Relaxed point defects in HfO2 (P21/c)

Each is one defect in a periodic cell, named by the atoms that it adds and removes. Nearby atoms may have rearranged, and its site needn't be the most stable one. Unless it was free, the lattice is the bulk crystal's, which may come from another functional.

One interstitial Li atom (Hf48LiO96, charge +1), loosely relaxed in r2SCAN:
145
Lattice="-4.2497 10.3618 -5.2184 -4.2497 -10.3618 -5.2184 -6.8444 0 10.4574" pbc="T T T"
Hf -7.736 0.222 -8.836
O -8.706 -1.324 -7.703
O -6.856 -4.308 -7.028
O -6.895 0.864 -7.004
Hf -10.291 -0.216 -6.715
Hf -8.029 -2.81 -6.305
Hf -8.041 2.398 -6.286
O -6.312 -1.72 -6.05
O -6.313 3.468 -6.024
O -4.508 -9.099 -5.311
O -4.489 -3.925 -5.339
O -9.602 1.258 -5.323
O -4.492 1.259 -5.344
O -4.474 6.454 -5.335
O -9.12 -1.258 -5.117
O -7.296 -3.458 -4.415
O -7.284 1.737 -4.411
O -7.297 6.9 -4.408
Hf -10.672 -2.414 -4.161
Hf -5.595 -7.54 -4.136
Hf -5.569 -2.377 -4.144
Hf -5.562 2.815 -4.133
Hf -5.59 7.984 -4.131
Hf -8.47 -4.973 -3.69
Hf -3.359 -4.959 -3.694
Hf -8.427 0.215 -3.727
Hf -3.354 0.216 -3.696
Hf -8.471 5.395 -3.685
Hf -3.347 5.405 -3.694
O -6.753 -6.045 -3.41
O -11.845 -0.893 -3.429
O -6.727 -0.861 -3.43
O -6.75 4.311 -3.412
O -4.971 -9.005 -2.694
O -10.036 -3.86 -2.719
O -4.926 -3.845 -2.727
O -10.019 1.314 -2.733
O -4.923 1.336 -2.725
O -4.921 6.518 -2.725
O -4.44 -6.51 -2.491
O -9.493 -1.378 -2.54
O -4.434 -1.334 -2.494
O -9.56 3.83 -2.48
O -4.437 3.85 -2.492
O -7.724 -4.327 -1.798
O -2.612 -4.305 -1.803
O -7.739 0.852 -1.801
O -2.611 0.873 -1.803
O -7.73 6.044 -1.797
Hf -10.985 -0.258 -1.652
O -12.811 0.832 -1.728
Hf -6.006 -5.399 -1.517
Hf -6.005 -0.22 -1.52
Hf -6.013 4.957 -1.525
Hf -8.877 -2.831 -1.073
Hf -3.791 -2.805 -1.084
Hf -8.903 2.366 -1.074
Hf -3.793 2.373 -1.082
Hf -8.914 7.546 -1.076
O -7.186 -6.907 -0.791
O -7.171 -1.733 -0.804
O -2.067 -1.724 -0.8
O -12.291 -1.624 -0.759
O -7.194 3.45 -0.801
O -2.076 3.467 -0.805
O -7.188 8.621 -0.807
O -10.472 -3.921 -0.101
O -5.354 -3.928 -0.11
O -10.543 1.202 -0.11
O -5.366 1.254 -0.111
O -10.474 6.427 -0.099
O -5.348 6.43 -0.121
O -9.988 -6.437 0.133
O -4.877 -6.439 0.128
O -9.953 -1.271 0.096
O -4.869 -1.257 0.124
O -9.992 3.91 0.138
O -4.885 3.919 0.122
Li -12.452 0.213 0.197
O -8.162 -8.653 0.838
O -8.15 -3.475 0.815
O -13.257 -3.441 0.825
O -13.293 1.699 0.844
O -8.187 1.718 0.807
O -3.056 1.727 0.812
O -8.153 6.889 0.806
Hf -6.448 -7.557 1.091
Hf -11.53 -2.392 1.1
Hf -6.436 -2.378 1.094
Hf -11.552 2.844 1.12
Hf -6.449 2.802 1.095
Hf -9.33 -4.972 1.543
Hf -9.327 0.204 1.538
Hf -4.227 0.218 1.531
Hf -9.332 5.404 1.544
O -7.62 -6.06 1.823
O -7.619 -0.877 1.817
O -2.5 -0.858 1.81
O -12.734 -0.805 1.765
O -12.734 4.316 1.829
O -7.624 4.304 1.821
O -5.792 -3.856 2.505
O -10.896 -3.849 2.508
O -10.912 1.343 2.499
O -5.802 1.332 2.505
O -10.895 6.523 2.517
O -10.419 -6.52 2.747
O -10.439 -1.337 2.724
O -5.308 -1.339 2.739
O -5.307 3.84 2.737
O -10.42 3.857 2.745
O -10.413 9.032 2.757
O -8.59 -4.316 3.433
O -8.599 0.862 3.425
O -3.5 0.862 3.436
O -8.575 6.082 3.43
Hf -11.988 -5.396 3.711
Hf -6.878 -5.405 3.709
Hf -11.994 -0.199 3.708
Hf -6.872 -0.219 3.713
Hf -11.986 4.979 3.721
Hf -6.872 4.962 3.707
Hf -9.764 2.376 4.149
Hf -9.778 -7.978 4.152
Hf -9.764 -2.808 4.152
Hf -4.662 2.373 4.153
Hf -9.754 7.573 4.159
O -8.061 -6.905 4.445
O -8.047 -1.723 4.431
O -8.049 3.461 4.43
O -6.223 1.25 5.129
O -10.851 -1.25 5.342
O -10.851 -6.44 5.353
O -5.735 -1.257 5.361
O -10.847 3.936 5.355
O -10.849 9.124 5.374
O -9.026 -3.459 6.042
O -9.024 1.723 6.04
Hf -7.308 -2.374 6.326
Hf -7.306 2.806 6.321
Hf -5.086 0.207 6.775
O -8.476 -0.866 7.048
O -8.477 4.317 7.037
O -6.634 1.336 7.747
Hf -7.745 -0.214 8.942
